Relaxed point defects in Sr14Sn3As12 (R3)

Each is one defect in a periodic cell, named by the atoms that it adds and removes. Nearby atoms may have rearranged, and its site needn't be the most stable one. Unless it was free, the lattice is the bulk crystal's, which may come from another functional.

Sr in place of one As atom (As23Sn6Sr29, charge +5), loosely relaxed in r2SCAN+rVV10:
58
Lattice="-6.5291 -11.3087 0 -13.0582 0 0 0 -7.5392 -11.5115" pbc="T T T"
Sr -10.243 -15.665 -11.388
As -7.335 -13.505 -11.387
As -8.182 -9.362 -11.403
Sr -1.68 -8.822 -11.392
As -4.034 -10.68 -11.279
Sr -15.136 -17.072 -11.246
Sr -13.845 -12.377 -11.229
Sn -6.548 -11.212 -10.402
Sr -4.226 -13.673 -9.952
Sr -9.825 -12.021 -10.048
Sr -5.754 -8.053 -9.964
As -12.41 -9.859 -9.812
As -17.849 -16.761 -9.571
Sn -13.034 -15.157 -9.323
Sr -7.474 -15.383 -8.792
Sr -9.65 -8.271 -8.732
As -10.545 -14.662 -8.303
Sr -15.324 -10.426 -8.314
As -14.68 -13.342 -8.125
As -7.332 -6.148 -8.113
Sr -12.885 -7.511 -7.713
Sn -6.513 -11.217 -7.575
Sr -12.036 -11.932 -7.196
Sr -16.364 -15.811 -7.098
As -5.799 -13.65 -6.993
As -9.025 -10.695 -7.021
As -4.739 -9.344 -6.993
Sr -4.37 -6.135 -6.959
Sr -6.709 -3.791 -5.778
Sr -8.692 -13.443 -5.654
Sr -7.319 -8.311 -5.695
As -1.58 -5.711 -5.746
As -13.812 -9.861 -5.597
As -10.613 -7.122 -5.557
Sr -16.791 -12.1 -5.428
Sn -13.076 -7.551 -4.59
As -11.513 -13.156 -4.28
Sr -10.713 -9.933 -4.32
Sr -3.269 -8.311 -4.265
Sr -12.175 -4.337 -4.287
As -5.758 -6.217 -4.021
As -9.153 -3.307 -4.004
Sn -6.732 -11.176 -3.4
Sr -3.182 -4.565 -3.095
Sr -14.149 -11.733 -3.046
Sr -8.935 -6.255 -3.012
As -17.143 -10.746 -2.534
As -0.877 -2.382 -2.545
Sr -6.629 -3.751 -2.141
Sr -10.373 -12.17 -1.9
Sn -13.135 -7.506 -1.799
As -8.208 -9.794 -1.56
Sr -10.783 -2.509 -1.558
Sr -5.603 -7.926 -1.488
As -11.365 -5.64 -1.269
As -12.341 -9.947 -1.214
As -15.628 -6.912 -1.234
Sr -18.688 -11.035 -0.057

Sr in place of one As atom (As23Sn6Sr29, charge -1), loosely relaxed in r2SCAN+rVV10:
58
Lattice="-6.5291 -11.3087 0 -13.0582 0 0 0 -7.5392 -11.5115" pbc="T T T"
Sr -10.067 -16.03 -11.501
As -3.83 -10.857 -11.489
Sr -15.174 -17.08 -11.377
Sr -13.959 -12.152 -11.447
As -7.578 -13.587 -11.346
Sr -10.469 -12.712 -10.337
Sr -5.45 -8.426 -9.98
Sr -4.535 -13.403 -9.933
Sn -7.742 -11.242 -9.927
As -17.927 -16.87 -9.806
As -2.44 -7.049 -9.783
As -12.043 -10.128 -9.634
Sn -12.909 -14.94 -9.355
Sr -9.57 -8.113 -9.264
Sr -15.352 -10.056 -8.875
Sr -7.552 -15.569 -8.743
As -14.93 -13.343 -8.287
As -7.083 -6.014 -8.328
As -10.58 -14.383 -7.842
Sr -12.836 -7.65 -7.781
Sr -16.26 -16.037 -7.305
Sn -6.507 -11.236 -7.329
Sr -4.083 -6.233 -7.289
Sr -9.777 -10.822 -7.227
As -5.706 -13.772 -7.002
Sr -12.676 -12.025 -7.049
As -4.569 -9.434 -6.975
As -9.866 -7.93 -6.259
Sr -6.408 -3.898 -5.676
Sr -16.593 -12.098 -5.625
As -13.95 -9.766 -5.62
As -1.641 -5.484 -5.592
Sr -7.004 -8.404 -5.491
Sr -8.423 -13.589 -5.449
Sn -13.011 -7.367 -4.717
Sr -12.041 -4.243 -4.29
As -11.22 -12.86 -4.24
Sr -16.253 -8.261 -4.139
Sr -10.962 -9.713 -3.955
As -8.974 -3.327 -4.04
As -5.638 -6.177 -3.87
Sn -6.444 -11.289 -3.59
Sr -14.026 -11.808 -3.071
Sr -8.807 -6.327 -3.136
Sr -3.147 -4.493 -2.963
As -17.133 -10.738 -2.366
As -8.174 -9.475 -2.375
As -0.606 -2.334 -2.404
Sn -13.241 -7.591 -1.928
Sr -6.406 -3.8 -1.674
As -11.407 -5.761 -1.583
Sr -9.758 -12.148 -1.538
Sr -10.557 -2.453 -1.461
Sr -5.595 -8.056 -1.333
As -12.399 -9.993 -1.188
As -15.654 -6.893 -1.153
As -7.886 -1.624 -0.112
Sr -13.027 -0.071 -0.015

Sr in place of one As atom (As23Sn6Sr29, charge +2, atomic moments summing to 0.5 μB), relaxed in r2SCAN+rVV10:
58
Lattice="-6.5291 -11.3087 0 -13.0582 0 0 0 -7.5392 -11.5115" pbc="T T T"
Sr -0.085 -7.592 -11.499
Sr -13.56 -12.249 -11.406
As -4.164 -10.877 -11.38
Sr -15.081 -17.261 -11.315
As -8.129 -9.455 -11.304
Sr -10.516 -16.114 -11.115
Sn -6.599 -11.526 -10.447
Sr -17.083 -13.68 -10.049
As -18.052 -16.713 -9.928
Sr -5.618 -8.294 -9.936
Sr -9.79 -11.908 -9.777
As -12.207 -9.973 -9.76
As -2.578 -7.114 -9.732
Sn -13.08 -15.052 -9.266
Sr -15.407 -10.115 -8.842
Sr -9.724 -8.254 -8.753
Sr -7.628 -15.694 -8.467
As -14.691 -13.197 -8.162
As -10.574 -14.527 -8.116
As -7.304 -6.12 -8.102
Sr -13.129 -7.629 -7.855
Sn -6.582 -11.228 -7.621
Sr -16.39 -15.774 -7.298
Sr -4.218 -6.259 -7.266
Sr -12.116 -11.808 -7.135
As -5.843 -13.688 -7.039
As -4.764 -9.418 -6.973
As -9.03 -10.59 -6.88
As -10.751 -7.096 -5.878
Sr -16.688 -12.052 -5.666
As -13.908 -9.776 -5.666
Sr -6.501 -3.806 -5.726
Sr -8.733 -13.358 -5.566
Sr -7.237 -8.448 -5.451
As -1.678 -5.649 -5.538
Sn -13.035 -7.48 -4.601
Sr -12.218 -4.125 -4.397
Sr -3.217 -8.283 -4.304
Sr -10.741 -9.916 -4.17
As -9.109 -3.213 -4.177
As -11.385 -13.071 -4.05
Sn -6.55 -11.352 -3.555
Sr -9.135 -6.13 -3.593
As -5.917 -6.178 -3.547
Sr -14.123 -11.701 -3.203
Sr -3.232 -4.535 -2.875
As -17.072 -10.905 -2.572
As -0.758 -2.413 -2.338
As -8.183 -9.423 -2.241
Sr -6.597 -3.438 -2.113
Sn -12.887 -7.546 -1.73
Sr -5.132 -8.454 -1.502
Sr -10.63 -2.5 -1.465
Sr -9.857 -12.122 -1.44
As -12.392 -10.139 -1.288
As -15.459 -6.989 -1.241
As -10.652 -5.722 -0.998
Sr -7.714 -6.722 -0.706

Sr in place of one As atom (As23Sn6Sr29, charge +4, atomic moments summing to 0.2 μB), loosely relaxed in r2SCAN+rVV10:
58
Lattice="-6.5291 -11.3087 0 -13.0582 0 0 0 -7.5392 -11.5115" pbc="T T T"
As -7.329 -13.523 -11.387
As -8.167 -9.37 -11.389
Sr -10.211 -15.743 -11.35
Sr -13.863 -12.306 -11.267
As -4.026 -10.709 -11.308
Sr -15.12 -17.087 -11.25
Sr -1.767 -8.654 -11.246
Sn -6.534 -11.227 -10.397
Sr -4.219 -13.686 -9.959
Sr -9.818 -12.034 -10.038
Sr -5.703 -8.078 -9.935
As -12.4 -9.846 -9.826
As -17.841 -16.772 -9.597
Sn -13.04 -15.13 -9.324
Sr -7.497 -15.443 -8.796
Sr -9.675 -8.268 -8.73
As -10.563 -14.609 -8.276
Sr -15.35 -10.382 -8.321
As -14.698 -13.318 -8.124
As -7.322 -6.149 -8.119
Sr -12.953 -7.498 -7.738
Sn -6.537 -11.246 -7.563
Sr -12.055 -11.911 -7.197
Sr -16.369 -15.817 -7.102
Sr -4.283 -6.161 -7.078
As -5.829 -13.685 -6.984
As -9.039 -10.69 -7.006
As -4.772 -9.383 -6.973
Sr -6.678 -3.812 -5.794
Sr -7.317 -8.302 -5.685
As -1.584 -5.69 -5.681
Sr -8.712 -13.448 -5.642
As -13.818 -9.845 -5.597
As -10.622 -7.111 -5.564
Sr -16.797 -12.114 -5.435
Sn -13.07 -7.533 -4.583
As -11.525 -13.154 -4.278
Sr -10.712 -9.921 -4.31
Sr -3.272 -8.31 -4.275
Sr -12.186 -4.318 -4.244
As -5.737 -6.212 -4.041
As -9.146 -3.317 -4.004
Sn -6.702 -11.231 -3.466
Sr -14.142 -11.737 -3.055
Sr -3.183 -4.566 -3.07
Sr -8.931 -6.279 -3.004
As -17.122 -10.752 -2.532
As -0.893 -2.376 -2.441
Sr -6.633 -3.755 -2.135
Sr -10.331 -12.187 -1.925
Sn -13.114 -7.514 -1.785
As -8.207 -9.733 -1.748
Sr -5.59 -7.918 -1.514
Sr -10.771 -2.514 -1.529
As -12.329 -9.964 -1.222
As -15.61 -6.92 -1.229
As -11.341 -5.665 -1.228
Sr -18.726 -11.023 -0.104

Sn in place of one Sr atom (As24Sn7Sr27, charge +2), relaxed in r2SCAN+rVV10:
58
Lattice="-6.5291 -11.3087 0 -13.0582 0 0 0 -7.5392 -11.5115" pbc="T T T"
Sr -6.519 -18.797 -11.485
Sr -15.279 -17.286 -11.399
Sr -10.078 -15.867 -11.368
As -7.358 -13.618 -11.368
Sr -13.862 -12.152 -11.38
As -4.12 -10.869 -11.402
As -8.127 -9.425 -11.312
Sn -6.532 -11.31 -10.343
Sr -9.821 -12.119 -10.056
Sr -4.205 -13.77 -10.042
Sr -5.583 -8.058 -10.005
As -17.883 -16.907 -9.768
As -12.201 -9.989 -9.824
As -2.534 -7.032 -9.764
Sn -13.071 -15.133 -9.298
Sr -15.44 -10.038 -8.832
Sr -7.534 -15.491 -8.668
Sr -9.709 -8.347 -8.72
As -14.726 -13.281 -8.235
As -7.3 -6.155 -8.15
As -10.61 -14.529 -8.149
Sr -13.074 -7.536 -7.836
Sn -6.484 -11.363 -7.508
Sr -12.195 -11.806 -7.268
Sr -16.368 -15.887 -7.227
Sr -4.157 -6.234 -7.175
As -5.662 -13.747 -7.007
As -4.787 -9.442 -6.996
As -9.022 -10.911 -6.829
Sn -9.288 -13.445 -5.833
Sr -6.562 -3.784 -5.759
As -10.578 -7.159 -5.662
Sr -16.558 -12.08 -5.629
As -13.901 -9.88 -5.636
Sr -7.278 -8.362 -5.584
As -1.51 -5.755 -5.612
Sn -12.988 -7.581 -4.622
Sr -3.223 -8.299 -4.256
Sr -12.211 -4.167 -4.338
Sr -10.722 -9.979 -4.227
As -11.358 -13.092 -4.092
As -5.638 -6.188 -4.06
As -9.04 -3.27 -4.016
Sn -6.544 -11.305 -3.519
Sr -3.078 -4.468 -3.176
Sr -8.931 -6.253 -3.077
Sr -14.085 -11.778 -3.04
As -17.154 -10.758 -2.467
As -8.182 -9.463 -2.406
As -0.711 -2.283 -2.341
Sr -6.508 -3.819 -2.054
Sn -13.042 -7.573 -1.792
Sr -5.569 -8.019 -1.492
Sr -10.676 -2.45 -1.462
Sr -9.821 -12.075 -1.436
As -15.533 -6.928 -1.26
As -12.319 -10.024 -1.203
As -11.317 -5.686 -1.249

Sn in place of one Sr atom (As24Sn7Sr27, charge -2), relaxed in r2SCAN+rVV10:
58
Lattice="-6.5291 -11.3087 0 -13.0582 0 0 0 -7.5392 -11.5115" pbc="T T T"
Sr -13.89 -12.191 -11.352
Sr -15.146 -17.234 -11.346
Sr -10.171 -15.804 -11.317
As -7.329 -13.629 -11.315
As -4.071 -10.846 -11.301
As -8.126 -9.441 -11.29
Sn -6.509 -11.315 -10.291
Sr -4.234 -13.746 -9.953
Sr -9.766 -12.077 -9.966
Sr -5.563 -8.103 -9.982
As -17.944 -16.978 -9.832
As -12.255 -9.887 -9.807
As -2.419 -7.047 -9.752
Sn -13.051 -15.056 -9.44
Sr -7.586 -15.624 -8.598
Sr -15.337 -10.038 -8.598
Sr -9.716 -8.268 -8.62
Sn -13.001 -7.524 -8.475
As -10.647 -14.519 -8.189
As -14.74 -13.285 -8.191
As -7.264 -6.111 -8.216
Sn -6.522 -11.317 -7.433
Sr -16.315 -15.908 -7.189
Sr -12.134 -11.852 -7.183
Sr -4.205 -6.181 -7.156
As -5.763 -13.81 -6.932
As -9.069 -10.732 -6.947
As -4.762 -9.402 -6.941
Sr -6.538 -3.776 -5.758
Sr -8.735 -13.49 -5.577
Sr -16.595 -12.138 -5.581
As -14.052 -10.145 -5.613
Sr -7.338 -8.339 -5.569
As -10.309 -7.073 -5.569
As -1.783 -5.39 -5.567
Sn -13.075 -7.539 -5.496
Sr -10.888 -9.834 -4.198
Sr -16.161 -8.283 -4.208
Sr -12.155 -4.513 -4.196
As -11.395 -13.133 -3.997
As -5.687 -6.199 -3.993
As -9.049 -3.302 -3.986
Sn -6.527 -11.318 -3.669
Sr -14.066 -11.797 -3.001
Sr -8.882 -6.274 -2.962
Sr -3.197 -4.543 -2.971
As -17.16 -10.765 -2.418
As -8.212 -9.489 -2.41
As -0.758 -2.368 -2.426
Sn -13.043 -7.516 -2.155
Sr -6.542 -3.769 -2.032
Sr -9.865 -12.115 -1.528
Sr -5.571 -8.037 -1.504
Sr -10.693 -2.463 -1.498
As -12.308 -9.996 -1.18
As -15.561 -6.99 -1.169
As -11.31 -5.635 -1.123
Sr -6.545 -11.311 -0.238

Sn in place of one Sr atom (As24Sn7Sr27, charge -4), loosely relaxed in r2SCAN+rVV10:
58
Lattice="-6.5291 -11.3087 0 -13.0582 0 0 0 -7.5392 -11.5115" pbc="T T T"
Sr -15.233 -17.167 -11.385
Sr -10.028 -15.871 -11.376
Sr -13.854 -12.129 -11.38
As -4.112 -10.863 -11.355
As -7.348 -13.631 -11.348
As -8.085 -9.487 -11.285
Sn -6.502 -11.35 -10.107
Sr -4.202 -13.773 -9.997
Sr -9.823 -12.101 -10.029
Sr -5.561 -8.095 -9.978
As -17.914 -16.909 -9.779
As -12.267 -9.955 -9.799
As -2.484 -7.025 -9.838
Sn -13.135 -15.129 -9.473
Sr -15.415 -10.054 -8.8
Sr -9.747 -8.359 -8.789
Sr -7.578 -15.42 -8.557
As -10.773 -14.564 -8.28
As -14.748 -13.28 -8.196
As -7.291 -6.198 -8.154
Sr -13.074 -7.54 -7.855
Sr -16.326 -15.923 -7.255
Sr -12.204 -11.835 -7.289
Sr -4.14 -6.206 -7.237
As -5.498 -13.874 -7.068
Sn -6.532 -11.371 -7.136
As -9.369 -10.752 -7.03
As -4.604 -9.271 -7.003
Sr -13.075 -15.082 -5.797
Sr -7.239 -8.396 -5.661
As -13.858 -9.91 -5.598
As -10.573 -7.117 -5.64
As -1.505 -5.767 -5.628
Sn -9.166 -13.033 -5.467
Sr -16.685 -12.019 -5.464
Sn -12.973 -7.599 -4.596
Sr -12.216 -4.136 -4.362
Sr -10.682 -10.028 -4.272
Sr -3.22 -8.332 -4.264
As -11.475 -13.108 -3.97
As -5.679 -6.173 -4.039
As -9.032 -3.284 -3.984
Sn -7.089 -11.681 -3.884
Sr -3.079 -4.414 -3.274
Sr -8.886 -6.277 -3.078
Sr -14.092 -11.754 -2.967
As -8.173 -9.464 -2.475
As -16.918 -10.693 -2.311
As -0.728 -2.456 -2.129
Sr -6.492 -3.798 -1.939
Sn -13.058 -7.535 -1.75
Sr -9.8 -12.108 -1.479
Sr -5.539 -8.07 -1.508
Sr -10.673 -2.374 -1.479
As -15.584 -6.82 -1.313
As -12.286 -10.001 -1.191
As -11.27 -5.671 -1.238
Sr -6.475 -11.288 -0.124

Sn in place of one Sr atom (As24Sn7Sr27, charge +1, atomic moments summing to 0.5 μB), loosely relaxed in r2SCAN+rVV10:
58
Lattice="-6.5291 -11.3087 0 -13.0582 0 0 0 -7.5392 -11.5115" pbc="T T T"
Sr -19.568 -18.811 -11.481
Sr -15.262 -17.246 -11.376
Sr -10.089 -15.872 -11.358
As -7.365 -13.619 -11.37
Sr -13.842 -12.167 -11.368
As -4.117 -10.869 -11.395
As -8.12 -9.428 -11.321
Sn -6.531 -11.312 -10.338
Sr -4.198 -13.765 -10.035
Sr -9.823 -12.12 -10.039
Sr -5.592 -8.055 -10.003
As -17.891 -16.898 -9.766
As -12.195 -9.989 -9.803
As -2.539 -7.04 -9.765
Sn -13.069 -15.114 -9.358
Sr -15.436 -10.047 -8.827
Sr -7.547 -15.49 -8.652
Sr -9.7 -8.348 -8.729
As -14.727 -13.271 -8.223
As -7.301 -6.153 -8.155
As -10.624 -14.527 -8.142
Sr -13.074 -7.538 -7.837
Sn -6.493 -11.374 -7.499
Sr -12.19 -11.818 -7.269
Sr -16.356 -15.888 -7.234
Sr -4.172 -6.226 -7.183
As -5.626 -13.751 -7.047
As -4.786 -9.453 -6.992
As -9.031 -10.886 -6.854
Sr -13.088 -15.091 -5.786
Sn -9.285 -13.44 -5.827
As -10.579 -7.16 -5.663
Sr -16.54 -12.088 -5.647
As -13.898 -9.879 -5.634
Sr -7.284 -8.336 -5.599
As -1.513 -5.757 -5.613
Sn -12.987 -7.578 -4.614
Sr -12.227 -4.135 -4.353
Sr -3.23 -8.297 -4.252
Sr -10.728 -9.994 -4.236
As -11.374 -13.097 -4.073
As -5.643 -6.182 -4.053
As -9.042 -3.274 -4.011
Sn -6.548 -11.357 -3.525
Sr -3.069 -4.453 -3.195
Sr -8.928 -6.254 -3.079
Sr -14.086 -11.782 -3.036
As -17.147 -10.758 -2.449
As -8.186 -9.469 -2.424
As -0.719 -2.316 -2.268
Sr -6.501 -3.816 -2.056
Sn -13.046 -7.565 -1.787
Sr -5.577 -8.028 -1.493
Sr -10.678 -2.45 -1.454
Sr -9.82 -12.079 -1.433
As -15.542 -6.914 -1.27
As -12.321 -10.023 -1.216
As -11.306 -5.687 -1.248

Sn in place of one Sr atom (As24Sn7Sr27, charge -1, atomic moments summing to 0.5 μB), loosely relaxed in r2SCAN+rVV10:
58
Lattice="-6.5291 -11.3087 0 -13.0582 0 0 0 -7.5392 -11.5115" pbc="T T T"
Sr -15.144 -17.23 -11.35
Sr -13.885 -12.194 -11.355
Sr -10.175 -15.808 -11.332
As -7.333 -13.637 -11.317
As -4.072 -10.847 -11.306
As -8.128 -9.437 -11.291
Sn -6.51 -11.315 -10.32
Sr -4.23 -13.741 -9.963
Sr -9.774 -12.087 -9.984
Sr -5.563 -8.097 -9.991
As -17.944 -16.982 -9.815
As -12.253 -9.884 -9.798
As -2.43 -7.047 -9.75
Sn -13.053 -15.066 -9.402
Sr -7.585 -15.619 -8.619
Sr -15.338 -10.039 -8.611
Sr -9.711 -8.269 -8.635
Sn -13.011 -7.525 -8.497
As -10.631 -14.526 -8.181
As -14.738 -13.263 -8.176
As -7.276 -6.127 -8.197
Sn -6.531 -11.318 -7.481
Sr -16.325 -15.885 -7.177
Sr -12.115 -11.858 -7.174
Sr -4.212 -6.194 -7.149
As -4.783 -9.43 -6.952
As -5.775 -13.781 -6.946
As -9.045 -10.731 -6.946
Sr -6.537 -3.774 -5.762
Sr -8.72 -13.49 -5.572
Sr -16.607 -12.117 -5.574
As -14.006 -10.08 -5.591
Sr -7.337 -8.342 -5.567
As -10.383 -7.074 -5.558
Sn -13.064 -7.539 -5.53
As -1.739 -5.463 -5.547
Sr -10.876 -9.855 -4.177
Sr -16.172 -8.28 -4.181
Sr -12.143 -4.489 -4.173
As -11.39 -13.135 -4
As -5.682 -6.199 -4.001
As -9.054 -3.299 -3.992
Sn -6.528 -11.314 -3.662
Sr -14.065 -11.805 -2.987
Sr -8.876 -6.271 -2.953
Sr -3.197 -4.547 -2.951
As -17.157 -10.767 -2.418
As -8.211 -9.482 -2.411
As -0.762 -2.368 -2.422
Sn -13.054 -7.523 -2.148
Sr -6.541 -3.769 -2.041
Sr -9.862 -12.114 -1.522
Sr -5.574 -8.038 -1.503
Sr -10.693 -2.46 -1.491
As -12.314 -9.992 -1.19
As -15.56 -6.985 -1.166
As -11.316 -5.645 -1.148
Sr -6.548 -11.306 -0.247

Sn in place of one Sr atom (As24Sn7Sr27, charge -3, atomic moments summing to 0.5 μB), loosely relaxed in r2SCAN+rVV10:
58
Lattice="-6.5291 -11.3087 0 -13.0582 0 0 0 -7.5392 -11.5115" pbc="T T T"
Sr -15.126 -17.24 -11.353
Sr -10.176 -15.787 -11.322
As -7.333 -13.629 -11.306
Sr -13.907 -12.217 -11.34
As -4.056 -10.853 -11.303
As -8.111 -9.452 -11.272
Sn -6.487 -11.324 -10.192
Sr -5.538 -8.116 -9.953
As -17.92 -16.994 -9.872
Sr -4.253 -13.761 -9.923
Sr -9.751 -12.063 -9.941
As -12.271 -9.89 -9.847
As -2.434 -7.014 -9.813
Sn -13.05 -15.065 -9.433
Sr -7.562 -15.643 -8.59
Sr -15.333 -10.01 -8.594
Sr -9.728 -8.283 -8.622
Sn -13.002 -7.523 -8.539
As -10.646 -14.513 -8.197
As -14.741 -13.29 -8.193
As -7.258 -6.117 -8.213
Sn -6.528 -11.314 -7.264
Sr -16.312 -15.919 -7.19
Sr -12.148 -11.848 -7.188
Sr -4.197 -6.166 -7.168
As -4.693 -9.285 -6.956
As -5.706 -13.936 -6.934
As -9.218 -10.714 -6.935
Sr -6.54 -3.776 -5.732
Sr -8.735 -13.484 -5.595
Sr -16.605 -12.142 -5.602
As -14.04 -10.151 -5.582
Sr -7.334 -8.333 -5.59
Sn -13.074 -7.533 -5.572
As -10.312 -7.055 -5.542
As -1.794 -5.399 -5.542
Sr -10.888 -9.844 -4.241
Sr -16.174 -8.282 -4.246
Sr -12.149 -4.497 -4.228
As -11.393 -13.154 -3.98
As -5.705 -6.194 -3.975
As -9.04 -3.286 -3.965
Sn -6.524 -11.329 -3.685
Sr -14.061 -11.813 -2.998
Sr -8.871 -6.26 -2.959
Sr -3.21 -4.544 -2.961
As -17.163 -10.761 -2.437
As -8.203 -9.494 -2.444
As -0.766 -2.362 -2.431
Sn -13.052 -7.509 -2.168
Sr -6.539 -3.767 -1.972
Sr -9.87 -12.112 -1.528
Sr -5.569 -8.035 -1.504
Sr -10.691 -2.461 -1.485
As -12.303 -9.987 -1.2
As -15.572 -6.999 -1.178
As -11.314 -5.625 -1.138
Sr -6.558 -11.307 -0.273

Sn in place of one As atom (As23Sn7Sr28, charge +1), relaxed in r2SCAN+rVV10:
58
Lattice="-6.5291 -11.3087 0 -13.0582 0 0 0 -7.5392 -11.5115" pbc="T T T"
Sr -13.752 -12.163 -11.362
As -4.125 -10.938 -11.409
As -8.105 -9.4 -11.365
Sr -15.165 -17.189 -11.342
Sr -10.227 -15.984 -11.238
Sn -6.59 -11.393 -10.422
Sr -17.185 -13.713 -9.966
Sr -5.589 -8.186 -9.954
As -17.948 -16.788 -9.848
Sr -9.87 -11.976 -9.789
As -12.219 -9.956 -9.767
As -2.56 -7.104 -9.744
Sn -13.048 -15.066 -9.316
Sr -15.405 -10.09 -8.81
Sr -9.707 -8.257 -8.785
Sr -7.623 -15.588 -8.708
As -14.717 -13.218 -8.152
As -7.305 -6.135 -8.163
As -10.657 -14.53 -8.065
Sr -13.084 -7.542 -7.837
Sn -6.538 -11.299 -7.584
Sr -16.365 -15.848 -7.234
Sr -4.2 -6.227 -7.185
Sr -12.139 -11.811 -7.138
As -5.823 -13.754 -7.012
As -9.02 -10.658 -6.954
As -4.751 -9.469 -6.993
Sr -13.036 -15.084 -5.773
As -10.623 -7.127 -5.725
Sr -8.703 -13.416 -5.593
Sr -16.687 -12.1 -5.612
As -13.88 -9.8 -5.61
Sr -7.264 -8.39 -5.628
As -1.557 -5.654 -5.6
Sn -12.997 -7.499 -4.616
Sr -3.234 -8.309 -4.287
Sr -12.11 -4.247 -4.29
Sr -10.73 -9.965 -4.223
As -5.629 -6.214 -4.058
As -9.071 -3.278 -4.069
As -11.369 -13.093 -4.021
Sn -6.519 -11.365 -3.584
Sr -8.853 -6.305 -3.259
Sr -14.089 -11.767 -3.072
Sr -3.157 -4.533 -3.02
As -17.133 -10.777 -2.462
As -8.166 -9.505 -2.437
As -0.748 -2.416 -2.37
Sr -6.546 -3.716 -2.145
Sn -12.953 -7.54 -1.772
Sr -9.839 -12.135 -1.456
Sr -5.522 -8.14 -1.543
Sr -10.667 -2.438 -1.445
As -12.343 -10.024 -1.259
As -15.459 -6.946 -1.257
As -11.078 -5.69 -1.194
Sn -7.796 -6.199 -0.097
Sr -6.56 -11.299 0.001

Sn in place of one As atom (As23Sn7Sr28, charge +3), relaxed in r2SCAN+rVV10:
58
Lattice="-6.5291 -11.3087 0 -13.0582 0 0 0 -7.5392 -11.5115" pbc="T T T"
Sr -15.21 -17.247 -11.395
Sr -10.117 -15.889 -11.397
As -7.353 -13.604 -11.439
As -4.075 -10.912 -11.401
Sr -13.852 -12.198 -11.338
As -8.11 -9.416 -11.337
Sn -6.505 -11.327 -10.366
Sr -9.848 -12.125 -10.204
Sr -4.22 -13.775 -10.027
Sr -5.571 -8.082 -9.978
As -17.867 -16.92 -9.82
As -12.16 -10.004 -9.811
As -2.524 -7.03 -9.776
Sn -13.046 -15.105 -9.299
Sr -7.499 -15.535 -8.88
Sr -15.432 -10.044 -8.829
Sr -9.719 -8.206 -8.84
As -10.575 -14.429 -8.229
As -14.742 -13.282 -8.227
As -7.247 -6.106 -8.123
Sr -13.073 -7.539 -7.85
Sn -6.448 -11.334 -7.543
Sr -16.355 -15.885 -7.236
Sr -12.231 -11.87 -7.2
Sr -4.115 -6.186 -7.209
As -5.763 -13.8 -6.987
As -4.742 -9.435 -6.989
Sn -9.134 -10.817 -6.852
Sr -16.604 -12.127 -5.657
As -13.922 -9.832 -5.659
As -10.541 -7.197 -5.667
Sr -6.523 -3.793 -5.747
Sr -8.647 -13.756 -5.575
Sr -7.239 -8.249 -5.616
As -1.517 -5.653 -5.58
Sn -13.001 -7.559 -4.643
Sr -3.251 -8.302 -4.288
Sr -12.045 -4.307 -4.232
Sr -10.818 -9.977 -4.093
As -5.636 -6.2 -4.061
As -11.35 -13.137 -4.034
As -9.034 -3.287 -4.023
Sn -6.768 -11.298 -3.547
Sr -14.082 -11.793 -3.103
Sr -8.858 -6.27 -3.034
Sr -3.184 -4.565 -2.945
As -17.33 -10.781 -2.633
As -0.752 -2.343 -2.416
As -8.229 -9.436 -2.344
Sr -6.535 -3.736 -2.059
Sn -13.045 -7.57 -1.81
Sr -5.567 -8.057 -1.496
Sr -10.697 -2.4 -1.487
Sr -9.859 -12.136 -1.429
As -11.328 -5.673 -1.296
As -12.362 -10.026 -1.213
As -15.538 -7.007 -1.245
Sr -6.549 -11.289 -0.014

Sn in place of one As atom (As23Sn7Sr28, charge -3), relaxed in r2SCAN+rVV10:
58
Lattice="-6.5291 -11.3087 0 -13.0582 0 0 0 -7.5392 -11.5115" pbc="T T T"
Sr -15.213 -17.256 -11.354
Sn -7.453 -13.693 -11.448
Sr -13.871 -12.144 -11.386
As -4.073 -10.855 -11.37
As -8.1 -9.367 -11.353
Sr -10.147 -15.845 -11.292
Sn -6.544 -11.315 -10.254
Sr -4.255 -13.773 -9.991
Sr -9.843 -12.059 -9.913
Sr -5.561 -8.143 -9.947
As -17.875 -16.976 -9.797
As -12.274 -9.977 -9.823
As -2.514 -7.029 -9.811
Sn -13.09 -15.08 -9.358
Sr -15.419 -10.036 -8.813
Sr -9.73 -8.332 -8.797
Sr -7.514 -15.64 -8.733
As -14.769 -13.253 -8.168
As -7.299 -6.161 -8.169
As -10.675 -14.537 -8.134
Sr -13.067 -7.566 -7.806
Sr -16.361 -15.922 -7.252
Sn -6.513 -11.279 -7.343
Sr -12.171 -11.822 -7.228
Sr -4.177 -6.194 -7.217
As -5.727 -13.95 -6.987
As -9.261 -10.676 -6.981
As -4.607 -9.276 -6.974
Sr -13.07 -15.082 -5.777
Sr -8.708 -13.407 -5.667
Sr -7.28 -8.388 -5.678
Sr -16.681 -12.131 -5.644
As -13.889 -9.866 -5.619
As -10.606 -7.11 -5.622
As -1.602 -5.642 -5.608
Sn -13.042 -7.54 -4.597
Sr -10.736 -9.993 -4.298
Sr -3.26 -8.324 -4.323
Sr -12.12 -4.283 -4.303
As -5.683 -6.203 -4.078
As -11.376 -13.137 -4.012
As -9.058 -3.278 -4.018
Sn -6.517 -11.381 -3.657
Sr -14.075 -11.786 -3.053
Sr -8.879 -6.291 -3.067
Sr -3.192 -4.54 -3.046
As -17.127 -10.796 -2.456
As -8.177 -9.525 -2.485
As -0.779 -2.4 -2.396
Sr -6.534 -3.747 -2.015
Sn -13.083 -7.533 -1.762
Sr -5.538 -8.12 -1.568
Sr -9.827 -12.107 -1.474
Sr -10.685 -2.471 -1.447
As -12.33 -10 -1.224
As -15.607 -6.953 -1.23
As -11.283 -5.703 -1.219
Sr -6.543 -11.303 -0.038
